Relaxed structures from a DFT study of an O vacancy near the interface of amorphous SiO2 on amorphous InGaZnO4

They can include metastable forms and reference structures, such as a clean host or a free molecule. Learned potentials proposed many of the starting structures, and made any amorphous part.

A reaction's end (Ga20H2In20O149Si35Zn20, charge +2), relaxed in r2SCAN:
246
Lattice="11 0 0 0 11 0 0 0 26.3236" pbc="T T T"
O 6.906 4.51 0.005
Si 9.344 10.053 0.124
O 7.649 9.93 0.207
O 4.739 10.243 0.159
O 6.747 1.854 0.409
O 9.798 0.512 0.51
Zn 8.877 2.111 0.518
O 1.564 7.436 0.522
O 4.673 3.7 0.583
Zn 0.457 5.754 0.574
Ga 6.304 0.118 0.741
O 2.162 2.474 0.741
O 2.074 10.378 0.837
In 5.416 5.758 0.91
O 9.548 5.996 0.983
O 6.606 7.464 1.175
O 10.021 9 1.191
In 8.609 7.549 1.848
Ga 0.933 8.698 1.873
Zn 3.029 3.836 1.958
O 9.112 3.19 2.114
In 1.904 0.972 2.204
O 1.087 4.692 2.194
O 6.095 10.778 2.526
Zn 4.647 9.346 2.638
O 4.32 5.368 2.678
Ga 10.729 3.56 2.85
O 2.761 8.426 2.809
O 0.01 7.45 3.081
O 6.067 2.809 3.214
O 0.745 10.194 3.187
Zn 7.907 2.373 3.3
O 3.54 10.9 3.336
O 0.496 1.984 3.389
O 3.188 2.504 3.451
Zn 3.707 6.965 3.72
O 8.153 8.496 3.657
Ga 5.552 4.47 3.792
Zn 0.831 5.868 3.85
O 7.019 5.578 3.909
Zn 7.444 10.252 3.87
In 5.065 1.175 4.002
Ga 2.296 9.779 4.127
O 8.566 0.818 4.236
O 5.165 8.217 4.269
O 10.365 4.476 4.49
In 10.653 0.54 4.671
In 9.953 8.13 4.739
Zn 6.851 7.357 4.847
O 2.433 6.125 4.923
Ga 2.562 2.166 5.162
In 8.395 4.851 5.329
O 1.75 0.517 5.431
O 6.244 10.898 5.351
O 4.78 4.558 5.464
O 7.254 3.113 5.74
O 2.673 8.974 5.703
O 8.605 6.87 5.842
O 10.291 9.824 5.816
O 4.3 1.866 5.91
Zn 5.065 9.281 5.968
O 0.17 6.989 6.079
O 10.073 1.809 6.31
O 1.869 3.526 6.253
Zn 10.87 3.616 6.283
Ga 3.162 4.946 6.271
In 7.883 1.2 6.362
Ga 1.906 7.449 6.422
Ga 5.646 3.5 6.786
O 6.278 7.974 6.962
O 9.407 4.683 7.277
H 8.022 10.421 7.317
In 2.103 10.454 7.265
O 2.972 6.343 7.447
Ga 9.928 6.533 7.426
Ga 4.531 0.959 7.594
O 4.284 10.132 7.578
O 6.565 4.938 7.704
Zn 10.532 9.355 7.681
O 6.147 1.805 7.834
O 4.006 3.901 7.894
Ga 7.569 8.906 7.87
O 2.766 1.273 8.15
O 1.458 8.57 8.059
Zn 10.578 1.597 8.231
O 9.197 8.097 8.253
Zn 5.695 6.66 8.361
O 8.717 2.256 8.528
Ga 2.418 3.033 8.458
O 0.378 10.9 8.486
Ga 7.937 4.035 8.612
O 0.279 6.128 8.738
O 0.59 3.239 8.761
H 8.457 1.713 9.34
In 2.191 6.953 9.364
O 4.286 7.634 9.45
O 6.853 9.268 9.541
Ga 10.748 4.649 9.665
O 4.754 0.628 9.812
Zn 4.796 4.269 9.764
In 4.706 9.567 9.791
Ga 6.247 1.609 9.928
O 8.913 4.901 9.945
O 6.583 3.432 9.951
Zn 0.89 9.72 10.132
O 3.141 3.041 10.251
O 6.262 6.225 10.405
O 7.811 0.895 10.54
O 3.448 5.591 10.564
O 2.747 10.1 10.807
In 8.318 9.804 10.906
O 10.277 10.451 10.909
In 2.996 1.127 11.011
O 1.316 7.992 11.044
Ga 7.898 5.902 11.187
O 0.529 5.002 11.31
Ga 4.731 6.78 11.303
O 9.794 2.599 11.49
Zn 2.354 4.28 11.512
O 8.939 7.335 11.653
Ga 10.549 0.968 11.948
In 7.813 2.734 11.94
O 1.238 1.687 12.039
O 5.812 2.055 11.98
O 4.75 8.561 12.015
In 0.082 6.937 12.337
O 7.499 4.712 12.566
Zn 10.679 3.891 12.685
In 2.666 8.95 12.772
O 7.533 9.6 12.801
O 3.6 1.121 13.046
O 4.529 5.81 13.055
Si 5.148 1.51 13.377
O 2.42 4.217 13.447
O 2.142 6.909 13.395
O 9.87 0.096 13.484
Zn 8.49 7.992 13.497
Ga 5.732 9.232 13.548
O 10.195 5.548 13.656
O 10.378 8.441 13.687
O 1.334 10.216 13.743
O 5.902 0.142 13.829
Si 3.078 5.669 13.893
Zn 7.875 0.211 14.009
In 1.936 2.08 14.045
O 8.221 2.149 14.04
In 5.972 4.49 13.977
O 10.869 2.719 14.199
Si 10.813 9.924 14.175
O 5.191 2.703 14.433
O 6.697 7.814 14.389
O 4.054 9.191 14.521
Si 9.467 2.608 15.021
Si 9.771 5.52 15.226
O 3.465 5.646 15.459
O 8.699 6.735 15.484
O 9.078 4.093 15.55
O 6.391 5.437 15.655
Si 7.061 6.866 15.689
O 10.382 10.056 15.744
O 2.159 2.065 16.004
O 0.087 5.702 16.125
Si 4.017 9.662 16.104
O 9.697 1.585 16.244
O 5.372 10.506 16.332
O 7.887 10.789 16.397
O 2.731 10.543 16.491
Si 9.498 0.037 16.676
O 4.431 3.709 16.983
Si 3.641 5.106 16.995
O 6.642 7.594 17.055
O 4.125 8.412 17.108
Si 2.464 1.015 17.165
Si 6.504 0.155 17.254
O 6.283 1.755 17.346
O 2.144 4.95 17.608
Si 0.628 5.519 17.633
Si 4.964 2.526 17.933
O 4.536 6.079 17.939
Si 5.237 7.528 17.889
O 3.776 1.428 18.043
O 1.226 0.928 18.194
O 9.867 10.786 18.21
O 0.623 7 18.289
O 10.63 4.55 18.469
O 6.513 10.53 18.745
Si 10.896 0.723 19.066
O 10.062 2.09 19.293
O 5.7 8.09 19.341
O 5.383 3.13 19.379
O 2.641 8.105 19.634
Si 1.192 7.383 19.741
Si 10.362 3.599 19.753
Si 5.882 9.611 19.923
O 3.15 4.008 20.409
O 4.362 9.992 20.356
O 0.274 0.041 20.466
O 0.193 8.402 20.501
O 1.37 6.027 20.592
O 0.685 3.509 20.663
Si 4.732 3.869 20.651
O 9.148 4.163 20.695
O 5.272 5.386 20.864
Si 3.355 8.846 20.895
Si 1.806 4.561 21.087
Si 0.621 9.733 21.337
O 6.747 9.746 21.273
O 2.192 9.605 21.722
O 4.074 7.684 21.791
O 5.003 3.02 22
Si 5.027 6.412 22.091
Si 8.856 3.967 22.274
O 7.578 3.024 22.52
O 6.497 6.951 22.457
O 1.959 4.657 22.688
O 10.833 9.821 22.724
O 6.09 0.828 22.846
Si 6.757 10.356 22.795
O 8.92 8.025 22.879
Si 6.14 2.425 22.974
O 10.203 3.417 22.98
O 8.561 5.39 23.071
O 8.333 10.587 23.142
O 4.394 5.547 23.343
Si 7.872 6.87 23.251
Si 9.451 9.467 23.429
Si 2.947 5.018 23.895
O 6.062 9.389 23.872
O 5.808 2.865 24.509
Si 10.602 3.401 24.552
O 2.363 6.299 24.722
O 0.761 2.307 24.819
O 2.995 3.659 24.805
O 7.59 6.911 24.864
O 9.735 9.419 25.014
O 2.846 9.046 25.1
O 3.013 0.877 25.174
O 10.925 4.88 25.183
O 9.147 3.124 25.27
Si 2.266 2.332 25.439
In 8.726 5.222 25.605
In 6.178 8.418 25.632
Si 2.759 7.523 25.704
Si 3.15 10.425 25.932
Si 5.973 3.174 26.083
O 4.314 7.228 26.179

A reaction's end (Ga20H2In20O149Si35Zn20, charge +2), relaxed in r2SCAN:
246
Lattice="11 0 0 0 11 0 0 0 26.3236" pbc="T T T"
O 6.908 4.494 0.021
Si 9.377 10.049 0.117
O 4.777 10.232 0.076
O 7.685 9.926 0.245
O 6.755 1.83 0.443
Zn 8.896 2.065 0.435
O 9.862 0.497 0.512
Zn 0.461 5.713 0.529
O 4.679 3.682 0.608
O 1.566 7.403 0.553
O 2.124 2.441 0.714
Ga 6.298 0.084 0.765
O 9.56 5.982 0.935
O 2.142 10.358 0.854
In 5.42 5.745 0.963
O 6.596 7.462 1.156
O 10.074 8.976 1.151
In 8.622 7.557 1.743
Zn 2.984 3.799 1.929
Ga 0.908 8.64 1.91
O 9.113 3.167 2.023
In 1.87 0.935 2.192
O 1.042 4.638 2.169
O 6.019 10.709 2.542
O 4.209 5.351 2.678
Zn 4.58 9.296 2.733
Ga 10.7 3.483 2.829
O 2.721 8.373 2.87
Zn 7.813 2.399 3.119
O 10.96 7.425 3.138
O 5.957 2.702 3.184
O 0.702 10.162 3.168
O 0.473 1.933 3.44
O 3.114 2.455 3.424
O 3.481 10.845 3.405
O 8.138 8.535 3.503
O 6.923 5.463 3.638
Ga 5.443 4.373 3.737
Zn 0.756 5.802 3.792
Zn 3.61 6.905 3.812
Zn 7.48 10.281 3.818
O 8.53 0.891 4.126
In 5.016 1.086 4.059
Ga 2.214 9.746 4.179
O 5.089 8.182 4.394
O 10.304 4.422 4.452
Zn 6.78 7.299 4.452
In 10.567 0.435 4.664
In 9.807 8.019 4.782
O 2.278 6.044 4.986
Ga 2.417 2.061 5.101
In 8.331 4.891 5.18
O 1.629 0.41 5.449
O 4.662 4.52 5.409
O 6.355 10.869 5.394
O 7.146 3.225 5.617
O 8.29 6.871 5.621
O 2.443 8.877 5.734
O 10.029 9.748 5.84
O 4.13 1.742 5.883
In 7.845 1.356 6.242
O 1.717 3.408 6.243
O 10.993 6.914 6.231
Zn 5.385 9.241 6.157
O 9.991 1.704 6.311
Zn 10.728 3.503 6.251
Ga 3.026 4.802 6.258
Ga 1.784 7.34 6.467
Ga 5.558 3.495 6.722
O 9.278 4.628 7.191
H 8.291 10.226 7.166
O 6.194 7.86 7.317
In 2.021 10.329 7.292
O 3.072 6.298 7.423
Ga 4.429 0.93 7.633
O 6.046 1.805 7.607
O 4.249 10.087 7.567
Ga 10.061 6.259 7.717
Zn 10.355 9.121 7.686
O 3.833 3.765 7.797
O 6.328 4.867 7.788
H 7.897 10.37 7.8
Zn 4.992 6.517 7.93
O 1.367 8.395 8.103
O 2.676 1.128 8.251
Zn 10.267 1.401 8.318
O 8.387 2.11 8.402
Ga 2.247 2.896 8.429
O 9.135 7.731 8.406
O 0.217 10.716 8.389
Ga 7.884 4.019 8.548
O 0.428 2.962 8.817
O 0.489 5.723 8.787
Ga 7.308 7.862 8.767
In 2.198 6.893 9.447
Ga 6.744 1.541 9.466
O 4.236 7.712 9.505
O 6.998 9.461 9.627
O 5.007 0.751 9.73
Zn 4.803 4.05 9.655
O 8.96 4.947 9.82
In 4.79 9.661 9.792
O 6.615 3.373 9.93
Ga 10.755 4.33 9.894
Zn 0.919 9.788 10.129
O 3.08 3.054 10.171
O 6.624 6.68 10.248
O 3.709 5.533 10.487
O 2.823 10.186 10.774
O 10.352 10.665 10.849
O 7.695 0.921 10.923
In 3.158 1.191 11.011
O 1.366 8.063 11.031
In 8.424 9.952 11.072
Ga 8.083 5.968 11.179
Ga 4.905 6.851 11.187
O 9.88 2.816 11.399
O 0.659 5.04 11.362
Zn 2.512 4.327 11.514
O 9.108 7.398 11.673
Ga 10.643 1.157 11.921
In 7.802 2.819 11.862
O 1.348 1.81 12.033
O 4.861 8.628 11.973
O 5.754 2.62 12.365
In 0.191 7.011 12.38
O 7.547 4.818 12.487
In 2.772 9.038 12.748
Zn 10.797 3.988 12.767
O 7.676 9.603 12.946
O 4.629 5.867 13.001
O 3.663 1.159 13.056
O 9.952 0.204 13.412
O 2.538 4.287 13.441
O 2.25 6.988 13.361
Si 5.158 1.627 13.537
Ga 5.826 9.287 13.526
Zn 8.582 7.967 13.567
O 5.993 0.237 13.675
O 10.265 5.631 13.674
O 10.47 8.534 13.681
O 1.415 10.308 13.695
In 5.937 4.332 13.879
Si 3.197 5.752 13.865
Zn 7.941 0.321 13.978
O 8.284 2.252 14.008
In 2.026 2.138 14.06
Si 10.889 10.032 14.126
O 10.927 2.753 14.194
O 6.661 7.784 14.325
O 4.135 9.287 14.481
O 5.075 2.635 14.771
Si 9.517 2.677 15.015
Si 9.8 5.594 15.23
O 3.526 5.723 15.447
O 8.687 6.785 15.413
O 6.444 5.355 15.515
O 9.153 4.157 15.562
Si 7.022 6.816 15.593
O 10.445 10.171 15.691
O 2.118 2.144 16.033
O 0.088 5.833 16.144
Si 4.088 9.765 16.062
O 9.732 1.664 16.246
O 5.442 10.623 16.26
O 2.79 10.636 16.428
O 7.941 10.86 16.389
Si 9.551 0.109 16.655
Si 3.648 5.177 16.989
O 6.637 7.523 16.983
O 4.455 3.802 17.062
O 4.198 8.533 17.084
Si 6.557 0.237 17.234
Si 2.505 1.079 17.158
O 6.35 1.834 17.373
O 2.141 5.003 17.57
Si 0.636 5.586 17.638
Si 5.011 2.586 17.943
O 4.491 6.18 17.944
Si 5.264 7.584 17.853
O 3.833 1.474 18.014
O 1.302 0.941 18.225
O 9.932 10.823 18.181
O 0.646 7.051 18.321
O 10.636 4.604 18.457
O 6.537 10.576 18.71
Si 10.946 0.753 19.06
O 10.108 2.123 19.263
O 5.763 8.137 19.296
O 5.418 3.136 19.418
O 2.676 8.161 19.636
Si 10.369 3.637 19.729
Si 1.238 7.423 19.763
Si 5.925 9.65 19.893
O 4.41 10.026 20.348
O 3.156 3.992 20.411
O 0.284 0.072 20.473
O 0.236 8.43 20.533
O 1.443 6.066 20.607
O 0.681 3.566 20.653
Si 4.738 3.876 20.669
O 9.135 4.174 20.663
O 5.254 5.403 20.875
Si 3.394 8.895 20.897
Si 1.827 4.582 21.086
O 6.793 9.773 21.244
Si 0.657 9.774 21.348
O 2.234 9.666 21.722
O 4.102 7.726 21.794
O 4.995 3.043 22.035
Si 5.029 6.435 22.098
Si 8.853 3.981 22.244
O 7.57 3.049 22.513
O 6.508 6.954 22.456
O 1.97 4.656 22.691
O 10.868 9.844 22.737
O 6.107 0.834 22.832
Si 6.792 10.369 22.771
O 10.204 3.415 22.932
O 8.933 8.042 22.864
Si 6.145 2.43 22.981
O 8.579 5.403 23.055
O 8.366 10.615 23.116
Si 7.888 6.884 23.243
O 4.389 5.579 23.356
Si 9.471 9.484 23.411
O 6.12 9.385 23.848
Si 2.953 5.012 23.904
O 5.828 2.838 24.531
Si 10.602 3.382 24.501
O 0.762 2.289 24.766
O 3.003 3.641 24.802
O 2.352 6.27 24.756
O 7.608 6.914 24.858
O 9.732 9.424 24.999
O 10.919 4.852 25.15
O 2.842 9.017 25.107
O 3.005 0.855 25.151
O 9.139 3.098 25.207
Si 2.257 2.309 25.412
In 8.716 5.191 25.573
In 6.16 8.41 25.613
Si 2.759 7.5 25.728
Si 3.171 10.408 25.915
Si 5.979 3.155 26.105
O 4.314 7.206 26.196

A reaction's end (Ga20H2In20O149Si35Zn20, charge +2), relaxed in HSE06:
246
Lattice="11 0 0 0 11 0 0 0 26.3236" pbc="T T T"
O 6.872 4.526 0.011
Si 9.31 10.053 0.1
O 4.704 10.275 0.107
O 7.617 9.924 0.203
O 6.707 1.861 0.412
O 9.758 0.513 0.46
Zn 8.85 2.118 0.478
Zn 0.407 5.79 0.548
O 1.544 7.456 0.516
O 4.645 3.724 0.565
Ga 6.262 0.12 0.716
O 2.158 2.467 0.711
O 2.064 10.383 0.842
In 5.369 5.768 0.894
O 9.495 6.039 0.968
O 6.553 7.477 1.131
O 9.991 9.015 1.183
In 8.532 7.599 1.774
Zn 3.017 3.826 1.938
Ga 0.924 8.708 1.863
O 9.076 3.193 2.088
O 1.057 4.688 2.143
In 1.922 0.986 2.182
O 6.056 10.765 2.502
O 4.316 5.374 2.679
Zn 4.628 9.346 2.665
Ga 10.698 3.564 2.801
O 2.773 8.427 2.811
O 0.068 7.434 3.073
O 6 2.777 3.196
O 0.707 10.164 3.212
O 0.447 1.965 3.276
Zn 7.851 2.38 3.253
O 3.51 10.908 3.346
O 3.122 2.495 3.436
O 8.166 8.498 3.626
Ga 5.535 4.448 3.791
Zn 0.882 5.824 3.804
Zn 3.706 6.963 3.753
Zn 7.433 10.262 3.818
O 6.984 5.573 3.896
In 5.038 1.155 4.033
Ga 2.278 9.769 4.114
O 8.569 0.822 4.19
O 5.155 8.233 4.312
O 10.378 4.458 4.459
In 10.639 0.591 4.597
In 9.947 8.021 4.674
Zn 6.836 7.342 4.835
O 2.422 6.114 4.949
Ga 2.523 2.14 5.155
In 8.422 4.856 5.258
O 6.295 10.911 5.329
O 1.649 0.515 5.42
O 4.728 4.507 5.45
O 7.227 3.186 5.618
O 2.584 8.994 5.705
O 8.606 6.853 5.79
O 10.148 9.793 5.812
O 4.194 1.751 5.891
Zn 5.138 9.311 6.017
O 0.164 7.08 6.111
O 1.834 3.507 6.232
H 9.271 10.002 6.172
In 7.871 1.323 6.302
O 10.044 1.751 6.294
Zn 10.853 3.549 6.311
Ga 3.134 4.906 6.311
Ga 1.931 7.435 6.437
Ga 5.645 3.552 6.778
O 6.299 7.949 6.996
O 9.408 4.658 7.213
H 8.065 10.304 7.2
In 2.085 10.469 7.26
Ga 9.969 6.458 7.421
O 3.003 6.338 7.452
O 6.106 1.826 7.618
O 4.269 10.138 7.572
Ga 4.486 0.972 7.664
O 6.559 4.909 7.728
O 3.956 3.837 7.885
Ga 7.602 8.845 7.902
Zn 10.645 9.168 7.973
O 1.529 8.56 8.087
O 2.731 1.232 8.211
O 9.212 7.993 8.236
Zn 10.342 1.527 8.334
O 8.444 2.115 8.409
Zn 5.709 6.643 8.426
O 0.333 10.872 8.435
Ga 2.356 2.982 8.492
Ga 7.951 3.978 8.596
O 0.513 3.176 8.739
O 0.352 6.08 8.704
In 2.27 6.963 9.389
Ga 6.747 1.505 9.468
O 4.336 7.687 9.49
O 6.952 9.322 9.548
O 5.003 0.718 9.709
Ga 10.776 4.633 9.666
Zn 4.813 4.104 9.819
In 4.79 9.632 9.798
O 6.615 3.322 9.927
O 8.94 4.9 9.872
O 3.108 3.039 10.258
Zn 1.002 9.826 10.27
O 6.314 6.222 10.419
O 3.513 5.581 10.551
O 2.881 10.175 10.825
O 7.653 0.774 10.876
O 10.303 10.49 10.87
O 1.382 8.023 11.05
In 8.362 9.781 11.022
In 3.195 1.178 11.094
Ga 7.949 5.861 11.191
O 0.542 5.009 11.303
Ga 4.788 6.755 11.335
O 9.768 2.587 11.453
Zn 2.374 4.32 11.534
O 8.985 7.305 11.658
Ga 10.588 1.005 11.945
In 7.743 2.665 11.887
O 1.307 1.644 12.027
O 4.791 8.537 12.045
O 5.702 2.509 12.341
In 0.139 6.949 12.342
Zn 10.573 3.907 12.644
O 7.592 4.668 12.552
In 2.744 8.934 12.818
O 7.605 9.518 12.902
O 3.62 1.163 13.143
O 4.58 5.75 13.065
O 9.922 0.078 13.449
O 2.214 6.895 13.371
O 2.469 4.214 13.459
Si 5.144 1.574 13.572
Zn 8.52 7.883 13.556
Ga 5.781 9.222 13.563
O 5.947 0.163 13.689
O 10.254 5.554 13.658
O 10.409 8.421 13.676
O 1.366 10.156 13.735
In 5.982 4.28 13.912
Si 3.138 5.658 13.905
Zn 7.91 0.211 13.97
O 8.243 2.134 14.037
In 1.929 2.125 14.051
O 10.868 2.711 14.137
Si 10.841 9.901 14.158
O 6.65 7.76 14.399
O 4.106 9.231 14.533
O 5.177 2.594 14.79
Si 9.491 2.587 14.998
Si 9.785 5.503 15.21
O 8.671 6.688 15.412
O 9.128 4.069 15.543
O 6.393 5.328 15.549
O 3.451 5.666 15.483
Si 7.021 6.763 15.642
O 10.376 10.038 15.717
O 2.101 2.046 16.014
O 0.062 5.747 16.139
Si 4.072 9.714 16.107
O 9.758 1.57 16.215
O 5.407 10.602 16.288
O 7.909 10.827 16.423
O 2.763 10.552 16.496
Si 9.525 0.034 16.662
Si 3.609 5.14 17.021
O 6.665 7.45 17.049
O 4.395 3.754 17.072
O 4.228 8.48 17.114
Si 2.474 1.019 17.168
Si 6.526 0.207 17.259
O 6.313 1.799 17.414
O 2.107 4.993 17.62
Si 0.593 5.551 17.642
Si 5.276 7.523 17.886
O 3.794 1.434 18.025
Si 4.965 2.547 17.955
O 4.482 6.13 17.959
O 1.271 0.908 18.235
O 9.912 10.781 18.191
O 0.57 7.025 18.308
O 10.6 4.569 18.465
O 6.505 10.533 18.727
Si 10.915 0.722 19.062
O 10.08 2.091 19.264
O 5.751 8.092 19.331
O 5.36 3.116 19.423
O 2.603 8.133 19.621
Si 10.34 3.602 19.733
Si 1.163 7.404 19.746
Si 5.885 9.616 19.903
O 4.361 9.98 20.33
O 3.12 4.01 20.439
O 0.247 0.052 20.482
O 0.175 8.415 20.526
O 1.362 6.048 20.589
O 0.649 3.538 20.661
Si 4.701 3.866 20.671
O 9.108 4.139 20.664
O 5.245 5.382 20.873
Si 3.336 8.861 20.873
Si 1.773 4.58 21.086
Si 0.611 9.748 21.345
O 6.737 9.776 21.258
O 2.186 9.63 21.711
O 4.045 7.692 21.764
O 4.967 3.028 22.027
Si 4.991 6.423 22.077
Si 8.82 3.974 22.243
O 7.547 3.035 22.512
O 6.454 6.966 22.457
O 1.905 4.684 22.689
O 10.828 9.821 22.738
Si 6.751 10.373 22.777
O 6.081 0.839 22.854
O 8.89 8.033 22.854
Si 6.119 2.434 22.976
O 10.164 3.435 22.962
O 8.527 5.404 23.018
O 8.325 10.594 23.126
Si 7.845 6.875 23.218
O 4.344 5.573 23.331
Si 9.433 9.466 23.412
Si 2.908 5.029 23.883
O 6.058 9.406 23.854
O 5.799 2.873 24.513
Si 10.557 3.437 24.529
O 2.326 6.296 24.735
O 0.714 2.349 24.817
O 2.964 3.662 24.779
O 7.569 6.91 24.834
O 9.69 9.396 25.002
O 2.939 0.873 25.139
O 2.804 9.054 25.089
O 10.861 4.917 25.161
O 9.109 3.16 25.253
Si 2.226 2.341 25.41
In 8.683 5.24 25.598
In 6.145 8.415 25.585
Si 2.73 7.534 25.691
Si 3.113 10.436 25.909
Si 5.949 3.187 26.082
O 4.286 7.238 26.153

A reaction's end (Ga20H2In20O149Si35Zn20, charge +2), relaxed in HSE06:
246
Lattice="11 0 0 0 11 0 0 0 26.3236" pbc="T T T"
O 6.893 4.511 0.01
O 4.781 10.267 0.026
Si 9.362 10.047 0.087
O 7.672 9.929 0.238
O 9.848 0.499 0.434
O 6.745 1.845 0.446
Zn 8.899 2.076 0.396
Zn 0.435 5.747 0.523
O 4.677 3.698 0.594
O 1.557 7.437 0.554
Ga 6.287 0.095 0.747
O 2.118 2.459 0.704
In 5.393 5.753 0.934
O 9.532 6.02 0.926
O 2.178 10.403 0.858
O 6.594 7.449 1.109
O 10.057 8.997 1.143
In 8.597 7.594 1.715
Zn 2.968 3.81 1.928
Ga 0.891 8.65 1.924
O 9.107 3.162 1.997
In 1.872 0.958 2.188
O 1.016 4.655 2.164
O 6.001 10.723 2.526
O 4.216 5.364 2.67
Ga 10.683 3.491 2.814
Zn 4.562 9.32 2.759
O 2.709 8.394 2.878
Zn 7.798 2.403 3.083
O 10.953 7.447 3.145
O 5.944 2.711 3.212
O 0.697 10.179 3.154
O 0.442 1.93 3.401
O 3.086 2.457 3.413
O 3.474 10.863 3.431
O 8.126 8.547 3.484
Ga 5.43 4.385 3.746
O 6.912 5.46 3.662
Zn 0.736 5.811 3.793
Zn 3.597 6.919 3.81
Zn 7.466 10.3 3.805
O 8.517 0.909 4.118
In 5.009 1.095 4.062
Ga 2.195 9.767 4.177
O 10.272 4.428 4.435
Zn 6.78 7.303 4.43
O 5.086 8.192 4.397
In 10.551 0.457 4.651
In 9.792 8.04 4.768
O 2.263 6.068 4.987
Ga 2.412 2.069 5.097
In 8.32 4.907 5.185
O 1.601 0.431 5.442
O 4.636 4.523 5.414
O 6.352 10.894 5.391
O 7.135 3.255 5.643
O 8.296 6.883 5.602
O 2.406 8.906 5.735
O 10.007 9.768 5.812
O 4.117 1.748 5.869
In 7.831 1.387 6.226
O 1.7 3.431 6.188
Zn 10.718 3.516 6.227
O 10.983 6.957 6.226
Zn 5.385 9.254 6.166
O 9.97 1.721 6.294
Ga 2.998 4.813 6.256
Ga 1.773 7.364 6.468
Ga 5.536 3.511 6.728
O 9.27 4.654 7.188
H 8.247 10.227 7.153
O 6.188 7.869 7.331
In 1.99 10.349 7.285
O 3.052 6.313 7.419
Ga 4.406 0.933 7.614
O 6.01 1.822 7.606
O 4.23 10.097 7.561
Ga 10.044 6.29 7.692
Zn 10.33 9.149 7.666
O 3.79 3.776 7.8
O 6.297 4.866 7.81
H 7.878 10.379 7.799
Zn 4.973 6.534 7.924
O 1.368 8.423 8.108
O 2.658 1.135 8.219
Zn 10.256 1.428 8.302
O 8.357 2.119 8.37
O 9.116 7.747 8.396
O 0.195 10.73 8.394
Ga 2.251 2.888 8.473
Ga 7.868 4.017 8.543
O 0.43 2.995 8.808
O 0.473 5.777 8.776
Ga 7.296 7.867 8.781
In 2.194 6.924 9.441
Ga 6.705 1.56 9.451
O 4.231 7.724 9.512
O 6.977 9.456 9.642
O 4.982 0.747 9.728
Zn 4.793 4.057 9.652
O 8.954 4.914 9.823
In 4.768 9.671 9.78
O 6.603 3.376 9.931
Ga 10.765 4.385 9.851
O 3.085 3.029 10.198
Zn 0.908 9.784 10.15
O 6.625 6.678 10.26
O 3.698 5.546 10.478
O 2.823 10.189 10.796
O 7.671 0.932 10.88
O 10.337 10.647 10.88
O 1.363 8.045 11.043
In 3.172 1.182 11.069
In 8.394 9.998 11.062
Ga 8.079 5.937 11.178
Ga 4.902 6.853 11.183
O 9.863 2.752 11.439
O 0.647 5.019 11.352
Zn 2.507 4.34 11.51
O 9.123 7.332 11.691
In 7.801 2.787 11.868
Ga 10.653 1.124 11.969
O 4.848 8.611 11.99
O 1.357 1.771 12.07
O 5.767 2.6 12.371
In 0.19 6.991 12.392
O 7.549 4.782 12.479
Zn 10.752 3.962 12.747
In 2.776 9.008 12.765
O 7.67 9.598 12.923
O 4.638 5.849 12.997
O 3.675 1.188 13.1
O 2.558 4.279 13.438
O 2.265 6.967 13.358
O 9.966 0.166 13.451
Zn 8.58 7.957 13.547
Ga 5.83 9.279 13.527
Si 5.183 1.627 13.558
O 6.002 0.229 13.685
O 10.29 5.602 13.687
O 10.465 8.499 13.698
O 1.417 10.24 13.715
In 5.959 4.333 13.876
Si 3.213 5.739 13.867
Zn 7.95 0.294 14.022
O 8.308 2.223 14.016
In 2.034 2.178 14.077
O 10.94 2.746 14.198
Si 10.895 9.987 14.153
O 6.69 7.803 14.351
O 4.151 9.287 14.49
O 5.138 2.644 14.78
Si 9.535 2.654 15.02
Si 9.813 5.569 15.236
O 3.533 5.709 15.447
O 8.703 6.756 15.413
O 6.447 5.365 15.501
O 9.169 4.131 15.57
Si 7.047 6.812 15.601
O 10.443 10.128 15.716
O 2.132 2.109 16.041
Si 4.109 9.758 16.07
O 9.76 1.636 16.243
O 0.093 5.82 16.153
O 5.453 10.629 16.271
O 7.949 10.868 16.401
O 2.809 10.611 16.453
Si 9.563 0.09 16.666
Si 3.657 5.177 16.992
O 6.673 7.5 17.001
O 4.448 3.795 17.073
O 4.239 8.52 17.077
Si 6.563 0.241 17.247
Si 2.515 1.055 17.17
O 6.35 1.833 17.399
O 2.151 5.022 17.575
Si 0.642 5.587 17.644
O 4.511 6.175 17.936
Si 5.293 7.572 17.853
O 3.836 1.467 18.025
Si 5.006 2.582 17.955
O 1.313 0.91 18.235
O 9.938 10.815 18.193
O 0.636 7.052 18.323
O 10.648 4.601 18.46
O 6.548 10.569 18.714
Si 10.956 0.742 19.066
O 10.133 2.119 19.256
O 5.778 8.133 19.296
O 5.401 3.136 19.428
O 2.664 8.173 19.626
Si 10.371 3.632 19.725
Si 1.234 7.426 19.759
Si 5.93 9.646 19.89
O 4.413 10.018 20.336
O 3.142 3.973 20.447
O 0.28 0.066 20.484
O 0.237 8.427 20.539
O 9.121 4.153 20.642
O 1.457 6.069 20.593
O 0.668 3.58 20.666
Si 4.725 3.868 20.682
O 5.231 5.397 20.877
Si 3.389 8.899 20.884
Si 1.816 4.59 21.096
O 6.792 9.781 21.239
Si 0.659 9.768 21.352
O 2.237 9.671 21.714
O 4.091 7.728 21.777
O 5.002 3.037 22.041
Si 5.011 6.438 22.087
Si 8.844 3.981 22.224
O 6.489 6.955 22.44
O 7.573 3.042 22.509
O 1.943 4.692 22.699
O 10.873 9.825 22.742
O 6.117 0.833 22.841
O 8.92 8.038 22.831
Si 6.801 10.371 22.763
O 10.195 3.436 22.921
Si 6.152 2.427 22.983
O 8.562 5.409 23.006
O 8.377 10.61 23.097
Si 7.877 6.881 23.209
O 4.364 5.599 23.349
Si 9.466 9.468 23.394
O 6.138 9.384 23.837
Si 2.932 5.043 23.904
O 5.835 2.838 24.53
Si 10.588 3.426 24.487
O 0.746 2.336 24.767
O 2.986 3.673 24.8
O 2.342 6.301 24.761
O 7.601 6.908 24.823
O 9.7 9.386 24.984
O 2.983 0.885 25.129
O 10.891 4.895 25.135
O 2.826 9.049 25.108
O 9.13 3.145 25.193
Si 2.242 2.337 25.403
In 8.697 5.217 25.574
In 6.159 8.412 25.589
Si 2.746 7.535 25.728
Si 3.172 10.445 25.899
Si 5.976 3.167 26.099
O 4.3 7.232 26.19
